Relaxed surfaces of Na3BO3 (P21/c)

Miller indices refer to the conventional cell with roughly a = 5.7 Å, b = 7.4 Å, c = 9.5 Å, beta = 123.5°. A slab's termination, or an adsorbate's site, needn't be the most stable one. Unless it was free, the lattice is the bulk crystal's, which may come from another functional.

A (010) slab (8 B, 24 Na and 24 O atoms), relaxed in r2SCAN:
56
Lattice="5.66 0 0 -0.4012 7.9523 0 0 0 29.2536" pbc="T T F"
Na -0.137 2.946 7.123
O 3.648 2.022 7.708
Na 5.252 0.07 8.346
B 2.691 1.234 8.334
O 1.333 1.578 8.284
Na 2.272 3.674 8.51
O 0.215 4.624 8.664
O 3.124 0.208 9.147
Na 1.883 6.173 9.384
B 5.013 5.337 9.506
Na 4.835 2.717 9.642
O 3.736 4.842 9.774
O -0.201 6.508 10.098
Na 1.489 0.749 10.721
Na 3.847 7.676 11.104
O 5.186 1.68 11.576
Na 3.127 4.283 11.921
B 0.188 2.72 12.218
O 1.568 2.688 12.271
Na 0.298 5.809 12.476
O 2.043 7.496 12.491
O 5.111 3.675 12.895
Na 3.45 1.656 13.162
B 2.825 6.702 13.327
Na 0.689 0.552 13.495
O 4.164 7.034 13.532
O 2.271 5.565 13.881
Na 1.229 3.6 14.456
Na 4.029 4.352 14.797
O 2.987 2.387 15.373
O 1.095 0.918 15.722
Na 4.57 7.4 15.759
B 2.433 1.25 15.927
Na 1.809 6.296 16.092
O 0.148 4.277 16.359
O 3.215 0.457 16.763
Na 4.96 2.144 16.777
B 5.071 5.232 17.035
O 3.691 5.264 16.983
Na 2.132 3.669 17.333
O 0.073 6.272 17.677
Na 1.411 0.276 18.15
Na 3.77 7.203 18.533
O 5.46 1.444 19.155
O 1.522 3.111 19.479
Na 0.424 5.235 19.612
B 0.246 2.615 19.747
Na 3.376 1.779 19.869
O 2.134 7.744 20.107
O 5.044 3.328 20.59
Na 2.986 4.278 20.743
B 2.568 6.718 20.92
Na 0.006 7.882 20.908
O 3.926 6.374 20.97
O 1.611 5.93 21.545
Na 5.396 5.006 22.131

A (10-2) slab (12 B, 36 Na and 36 O atoms), relaxed in r2SCAN:
84
Lattice="7.4128 0 0 0 9.9989 0 0 0 26.9703" pbc="T T F"
Na 2.684 0.04 7.419
O 2.966 3.529 7.408
Na 1.022 5.039 7.419
O 0.741 8.529 7.408
Na 5.129 2.863 7.521
Na 5.991 7.862 7.521
O 6.258 4.766 8.153
O 4.861 9.766 8.153
Na 7.363 0.441 8.276
Na 3.756 5.44 8.276
O 1.744 1.78 8.545
O 1.963 6.779 8.545
B 2.465 2.964 8.558
B 1.241 7.963 8.558
B 4.939 0.466 9.348
B 6.18 5.466 9.348
O 5.699 1.633 9.417
O 5.42 6.632 9.417
O 2.629 3.651 9.782
O 1.078 8.65 9.782
Na 0.2 2.895 9.859
Na 3.507 7.894 9.859
Na 4.824 3.445 10.44
Na 6.295 8.444 10.44
Na 2.128 0.684 10.547
O 6.736 4.944 10.51
Na 1.579 5.683 10.547
O 4.383 9.944 10.51
Na 5.806 1.168 11.922
O 0.613 1.923 11.924
Na 5.313 6.168 11.922
O 3.093 6.923 11.924
Na 2.583 3.388 12.065
Na 1.123 8.387 12.065
Na 7.214 3.993 12.584
Na 3.906 8.992 12.584
O 4.797 3.198 12.698
O 6.323 8.197 12.698
O 1.981 0.261 12.986
O 1.725 5.261 12.986
B 1.191 1.401 13.069
B 2.516 6.401 13.069
B 4.897 3.892 13.901
B 6.222 8.892 13.901
O 5.432 0.033 13.984
O 5.687 5.033 13.984
O 1.09 2.096 14.272
O 2.616 7.095 14.272
Na 3.507 1.301 14.386
Na 0.199 6.301 14.386
Na 6.29 1.906 14.905
Na 4.83 6.905 14.905
O 4.319 3.371 15.046
Na 2.1 4.126 15.048
O 6.8 8.37 15.046
Na 1.606 9.125 15.048
Na 5.834 4.61 16.423
Na 5.285 9.609 16.423
O 3.03 0.349 16.46
Na 1.118 1.849 16.53
O 0.677 5.349 16.46
Na 2.589 6.848 16.53
Na 3.906 2.399 17.111
Na 7.213 7.398 17.111
O 6.335 1.643 17.188
O 4.784 6.642 17.188
O 1.993 3.661 17.554
B 1.232 4.827 17.622
O 1.714 8.66 17.554
B 2.474 9.827 17.622
B 6.172 2.33 18.413
O 5.45 3.514 18.425
B 4.948 7.329 18.413
O 5.669 8.514 18.425
Na 3.657 4.853 18.694
Na 0.049 9.853 18.694
O 2.552 0.528 18.817
O 1.155 5.527 18.817
Na 1.422 2.431 19.449
Na 2.284 7.43 19.449
Na 4.729 0.255 19.551
O 6.672 1.764 19.563
Na 6.391 5.254 19.551
O 4.447 6.764 19.563

A (012) slab (12 B, 36 Na and 36 O atoms), relaxed in r2SCAN:
84
Lattice="5.66 0 0 -0.4012 16.8238 0 0 0 25.3922" pbc="T T F"
O 3.056 2.045 7.65
Na 4.845 13.338 7.837
Na 3.404 4.217 8.064
Na 5.298 1.992 8.174
Na 2.325 11.443 8.343
B 2.702 1.391 8.784
O 5.279 6.124 8.75
O 0.21 11.708 8.817
O 2.872 13.709 8.778
Na 1.388 15.548 8.83
O 1.419 0.861 9.021
Na 4.351 8.095 9.012
B 0.366 5.027 9.136
B 5.347 10.501 9.221
O 1.744 5.122 9.344
Na 1.43 7.375 9.419
O 3.968 10.37 9.399
O 5.364 3.872 9.507
O 0.506 9.419 9.505
O 4.917 14.718 9.607
B 3.559 14.466 9.743
O 3.595 1.301 9.867
Na 5.368 0.077 10.282
Na 1.036 13.254 10.322
Na 1.636 2.844 10.487
Na 3.771 5.457 10.49
Na 2.272 9.829 10.833
Na 3.934 12.199 10.827
O 3.227 7.655 10.915
O 2.841 14.863 10.857
Na 4.556 2.748 11.282
Na 2.561 0.193 11.567
Na 1.107 5.375 11.643
Na 5.219 8.845 11.727
O 2.855 4.05 12.144
O 2.05 11.752 12.078
O 0.58 1.521 12.244
B 2.752 7.682 12.215
O -0.105 12.773 12.312
O 1.403 7.469 12.471
B 0.722 11.662 12.496
Na 4.412 14.723 12.534
B 0.08 0.417 12.896
O 5.06 4.61 12.921
Na 1.65 14.18 12.858
O 0.223 10.559 13.148
O 0.507 16.13 13.081
B 3.711 4.398 13.177
O 3.607 8.03 13.248
O 4.413 0.327 13.315
Na 1.244 3.235 13.666
Na 5.355 6.705 13.749
Na 3.901 11.886 13.825
Na 1.906 9.331 14.11
O 3.235 4.424 14.477
O 3.22 14.04 14.535
Na 4.191 2.251 14.559
Na 2.127 16.704 14.565
Na 2.692 6.623 14.902
Na 4.827 9.236 14.905
Na 1.094 12.003 15.11
Na 5.025 15.649 15.07
O 2.868 10.779 15.525
B 2.503 14.438 15.649
O 1.144 14.185 15.785
O 0.297 2.66 15.887
O 1.099 8.207 15.885
O 2.495 1.709 15.993
Na 5.033 4.705 15.973
O 4.719 6.958 16.048
B 1.115 1.579 16.171
B 0.436 7.053 16.256
Na 2.112 3.985 16.381
O 5.044 11.218 16.371
O 0.592 0.371 16.575
O 1.183 5.955 16.642
B 3.76 10.689 16.608
Na 4.673 13.356 16.562
O 3.19 15.194 16.614
Na 4.137 0.636 17.049
Na 1.164 10.087 17.218
Na 3.059 7.863 17.328
Na 1.217 15.566 17.555
O 3.407 10.034 17.742

A (001) slab (8 B, 24 Na and 24 O atoms), relaxed in r2SCAN:
56
Lattice="5.66 0 0 0 7.4128 0 0 0 29.9954" pbc="T T F"
Na 2.209 3.009 7.333
O 0.223 2.496 8.19
Na 3.64 6.842 8.344
O 2.096 1.006 8.382
B 0.725 1.232 8.495
O 3.208 4.474 8.628
Na 5.528 4.743 8.822
O 5.568 0.3 9.114
Na 3.962 2.146 9.386
B 2.804 4.941 9.872
O 1.527 4.778 10.364
Na 1.171 2.624 10.472
O 3.698 5.703 10.606
Na 1.726 7.166 10.623
Na 4.683 0.146 11.332
O 2.896 1.615 11.454
Na 5.405 4.795 11.751
O 5.062 2.536 11.881
B 3.711 2.45 12.204
Na 2.59 5.329 12.73
O 0.727 6.84 12.725
Na 1.251 1.622 13.209
O 3.201 3.093 13.319
B 0.16 6.214 13.819
O 4.446 6.269 14.024
Na 4.099 1.089 14.426
O 0.941 5.394 14.627
Na 4.814 3.929 14.731
Na 2.049 3.484 15.264
O 0.262 2.019 15.368
Na 2.765 6.324 15.569
O 2.418 1.144 15.972
B 1.044 1.198 16.177
O 3.663 4.32 16.677
Na 5.613 5.791 16.787
O 0.476 0.573 17.271
Na 4.273 2.083 17.266
B 3.153 4.962 17.791
O 1.802 4.877 18.114
Na 1.458 2.618 18.245
O 3.967 5.798 18.541
Na 2.181 7.266 18.664
Na 5.138 0.247 19.373
O 3.166 1.71 19.389
Na 0.033 4.789 19.523
O 5.337 2.635 19.631
B 4.059 2.472 20.123
Na 2.901 5.267 20.609
O 1.296 7.113 20.881
Na 1.336 2.67 21.173
O 3.655 2.939 21.368
B 0.478 6.181 21.501
O 4.768 6.407 21.614
Na 3.224 0.571 21.651
O 0.981 4.916 21.805
Na 4.655 4.404 22.662
